Relaxed structures from a DFT study of CH3CNCH3 adsorbed on Al/Sc-terminated Al3Sc(111)

They can include metastable forms and reference structures, such as a clean host or a free molecule. Learned potentials proposed many of the starting structures, and made any amorphous part.

A slab (Al48C3H6NSc16), relaxed in rev-vdW-DF2 with the first 32 atoms held:
74
Lattice="11.5808 0 0 -5.7904 10.0292 0 0 0 25" pbc="T T F"
Sc 0 0 6
Al 2.895 0 6
Sc 5.79 0 6
Al 8.686 0 6
Al -1.448 2.507 6
Al 1.448 2.507 6
Al 4.343 2.507 6
Al 7.238 2.507 6
Sc -2.895 5.015 6
Al 0 5.015 6
Sc 2.895 5.015 6
Al 5.79 5.015 6
Al -4.343 7.522 6
Al -1.448 7.522 6
Al 1.448 7.522 6
Al 4.343 7.522 6
Al 1.448 0.836 8.364
Al 4.343 0.836 8.364
Al 7.238 0.836 8.364
Al 10.133 0.836 8.364
Sc 0 3.343 8.364
Al 2.895 3.343 8.364
Sc 5.79 3.343 8.364
Al 8.686 3.343 8.364
Al -1.448 5.85 8.364
Al 1.448 5.85 8.364
Al 4.343 5.85 8.364
Al 7.238 5.85 8.364
Sc -2.895 8.358 8.364
Al 0 8.358 8.364
Sc 2.895 8.358 8.364
Al 5.79 8.358 8.364
Al 0.004 1.699 10.746
Sc 2.885 1.676 10.721
Al 5.761 1.675 10.736
Sc 8.684 1.672 10.743
Al 4.322 4.163 10.723
Al -2.888 6.69 10.748
Sc 0.006 6.694 10.725
Al -4.327 9.194 10.739
Al 7.176 4.146 10.823
Al -1.444 4.184 10.753
Al 1.39 4.163 10.773
Al 2.898 6.722 10.768
Sc 5.794 6.676 10.762
Al -1.496 9.165 10.775
Al 1.468 9.181 10.759
Al 4.311 9.174 10.775
Sc 0.015 0.022 13.048
Sc 2.879 5.018 13.04
Sc -0.006 10.009 13.046
Al -1.332 2.549 13.135
Sc 8.65 5.011 13.1
Al -4.257 7.651 13.099
Al 7.25 2.392 13.159
Al 4.354 2.531 13.183
Al 5.691 5.033 13.236
Al 2.895 9.977 13.229
Al 2.904 0.015 13.264
Al 1.452 2.521 13.261
Al -0.006 5.006 13.262
Al -1.453 7.533 13.264
Al 1.462 7.537 13.274
Al 4.326 7.536 13.265
N 6.952 4.779 14.736
C 7.581 3.564 14.757
H 6.337 6.532 15.726
H 8.687 2.099 15.883
C 6.846 5.587 15.964
C 8.143 3.039 16.052
H 7.837 5.822 16.383
H 8.835 3.749 16.537
H 6.258 5.048 16.724
H 7.329 2.833 16.772

A slab (Al48C3H6NSc16), relaxed in rev-vdW-DF2 with the first 32 atoms held:
74
Lattice="11.5808 0 0 -5.7904 10.0292 0 0 0 25" pbc="T T F"
Sc 0 0 6
Al 2.895 0 6
Sc 5.79 0 6
Al 8.686 0 6
Al -1.448 2.507 6
Al 1.448 2.507 6
Al 4.343 2.507 6
Al 7.238 2.507 6
Sc -2.895 5.015 6
Al 0 5.015 6
Sc 2.895 5.015 6
Al 5.79 5.015 6
Al -4.343 7.522 6
Al -1.448 7.522 6
Al 1.448 7.522 6
Al 4.343 7.522 6
Al 1.448 0.836 8.364
Al 4.343 0.836 8.364
Al 7.238 0.836 8.364
Al 10.133 0.836 8.364
Sc 0 3.343 8.364
Al 2.895 3.343 8.364
Sc 5.79 3.343 8.364
Al 8.686 3.343 8.364
Al -1.448 5.85 8.364
Al 1.448 5.85 8.364
Al 4.343 5.85 8.364
Al 7.238 5.85 8.364
Sc -2.895 8.358 8.364
Al 0 8.358 8.364
Sc 2.895 8.358 8.364
Al 5.79 8.358 8.364
Al -0.027 1.675 10.725
Al 5.803 1.677 10.723
Sc 8.675 1.677 10.744
Sc -0.004 6.702 10.704
Sc 5.793 6.71 10.701
Sc 2.898 1.694 10.785
Al -1.432 4.172 10.754
Al 1.408 4.176 10.785
Al 4.372 4.174 10.794
Al 7.21 4.178 10.755
Al -2.893 6.738 10.761
Al 2.893 6.698 10.788
Al -4.32 9.193 10.76
Al -1.475 9.189 10.761
Al 1.476 9.169 10.756
Al 4.3 9.171 10.765
Sc -2.894 5.031 13.033
Sc 0.013 10.016 13.037
Sc 5.765 10.008 13.044
Sc 2.893 4.949 13.135
Al 5.84 5.063 13.14
Al -1.455 2.521 13.222
Al 1.292 2.488 13.164
Al 4.44 2.481 13.23
Al 7.208 2.528 13.229
Al -0.046 5.066 13.179
Al -1.466 7.539 13.246
Al 1.47 7.524 13.248
Al -2.893 9.981 13.206
Al -4.318 7.546 13.251
Al 4.321 7.517 13.255
Al 2.889 9.991 13.255
C 2.17 3.241 14.805
N 3.527 3.308 14.783
H 5.352 3.613 15.789
H 0.35 3.43 15.939
C 4.28 3.576 16.023
C 1.436 3.432 16.105
H 3.988 4.537 16.474
H 1.702 4.376 16.611
H 1.676 2.611 16.805
H 4.1 2.773 16.756

A slab (Al48C3H6NSc16), relaxed in rev-vdW-DF2 with the first 32 atoms held:
74
Lattice="11.5808 0 0 -5.7904 10.0292 0 0 0 25" pbc="T T F"
Sc 0 0 6
Al 2.895 0 6
Sc 5.79 0 6
Al 8.686 0 6
Al -1.448 2.507 6
Al 1.448 2.507 6
Al 4.343 2.507 6
Al 7.238 2.507 6
Sc -2.895 5.015 6
Al 0 5.015 6
Sc 2.895 5.015 6
Al 5.79 5.015 6
Al -4.343 7.522 6
Al -1.448 7.522 6
Al 1.448 7.522 6
Al 4.343 7.522 6
Al 1.448 0.836 8.364
Al 4.343 0.836 8.364
Al 7.238 0.836 8.364
Al 10.133 0.836 8.364
Sc 0 3.343 8.364
Al 2.895 3.343 8.364
Sc 5.79 3.343 8.364
Al 8.686 3.343 8.364
Al -1.448 5.85 8.364
Al 1.448 5.85 8.364
Al 4.343 5.85 8.364
Al 7.238 5.85 8.364
Sc -2.895 8.358 8.364
Al 0 8.358 8.364
Sc 2.895 8.358 8.364
Al 5.79 8.358 8.364
Al -0.014 1.681 10.728
Sc 2.891 1.669 10.701
Al 5.807 1.658 10.717
Sc 8.699 1.667 10.73
Al 4.331 4.201 10.717
Sc -0.012 6.69 10.698
Sc 5.787 6.705 10.727
Al -4.353 9.185 10.723
Al -1.415 4.167 10.756
Al 1.419 4.154 10.818
Al 7.206 4.165 10.807
Al -2.894 6.739 10.769
Al 2.883 6.686 10.83
Al -1.484 9.19 10.81
Al 1.451 9.182 10.806
Al 4.279 9.155 10.774
Al 4.709 2.707 13
Sc -2.834 5.053 13.04
Sc 5.753 10.006 13.018
Sc 5.728 0.107 13.133
Al 1.337 2.447 13.224
Sc 2.962 4.812 13.196
Al 0.021 5.028 13.201
Al -1.429 7.566 13.234
Al 2.792 0.011 13.256
Al -1.407 2.527 13.264
Al 7.377 2.549 13.293
Al 5.913 5.125 13.3
Al 1.458 7.525 13.29
Al 4.3 7.498 13.292
Al -4.295 7.572 13.291
Al 2.865 9.99 13.276
N 3.87 1.38 14.34
C 3.132 2.729 14.329
H 5.021 0.017 15.491
H 2.647 4.487 15.531
C 4.472 0.978 15.623
C 3.033 3.445 15.664
H 5.179 1.723 16.015
H 3.99 3.545 16.2
H 2.291 2.986 16.342
H 3.7 0.763 16.382

A slab (Al48C3H6NSc16), relaxed in rev-vdW-DF2 with the first 32 atoms held:
74
Lattice="11.5808 0 0 -5.7904 10.0292 0 0 0 25" pbc="T T F"
Sc 0 0 6
Al 2.895 0 6
Sc 5.79 0 6
Al 8.686 0 6
Al -1.448 2.507 6
Al 1.448 2.507 6
Al 4.343 2.507 6
Al 7.238 2.507 6
Sc -2.895 5.015 6
Al 0 5.015 6
Sc 2.895 5.015 6
Al 5.79 5.015 6
Al -4.343 7.522 6
Al -1.448 7.522 6
Al 1.448 7.522 6
Al 4.343 7.522 6
Al 1.448 0.836 8.364
Al 4.343 0.836 8.364
Al 7.238 0.836 8.364
Al 10.133 0.836 8.364
Sc 0 3.343 8.364
Al 2.895 3.343 8.364
Sc 5.79 3.343 8.364
Al 8.686 3.343 8.364
Al -1.448 5.85 8.364
Al 1.448 5.85 8.364
Al 4.343 5.85 8.364
Al 7.238 5.85 8.364
Sc -2.895 8.358 8.364
Al 0 8.358 8.364
Sc 2.895 8.358 8.364
Al 5.79 8.358 8.364
Al 0.009 1.694 10.749
Sc 2.896 1.671 10.732
Al 5.77 1.694 10.744
Sc 8.676 1.68 10.745
Sc 0.001 6.697 10.71
Sc 5.782 6.702 10.699
Al -1.441 4.182 10.779
Al 1.4 4.157 10.781
Al 4.345 4.173 10.752
Al 7.202 4.161 10.821
Al -2.898 6.688 10.789
Al 2.888 6.734 10.768
Al -4.315 9.181 10.76
Al -1.489 9.166 10.772
Al 1.46 9.188 10.752
Al 4.309 9.181 10.763
Sc -0.004 10.025 13.038
Al -1.318 2.49 13.118
Sc 2.872 5.016 13.054
Al 5.675 5.027 13.106
Sc -5.779 10.018 13.051
Sc 8.644 4.946 13.243
Al 0.01 5.007 13.214
Al -1.459 7.532 13.249
Al -4.321 7.564 13.177
Al 2.879 9.983 13.187
Al 1.457 2.505 13.273
Al 4.379 2.523 13.252
Al 7.209 2.469 13.26
Al 1.449 7.543 13.26
Al 4.32 7.535 13.269
Al -2.892 10 13.265
C 8.191 3.326 15.004
N 8.302 4.599 15.293
H 8.38 1.272 15.7
C 8.32 2.294 16.098
C 8.557 5.119 16.624
H -3.069 6.215 16.59
H 9.207 2.492 16.724
H 7.431 2.345 16.753
H -2.02 4.822 16.974
H 7.815 4.746 17.349
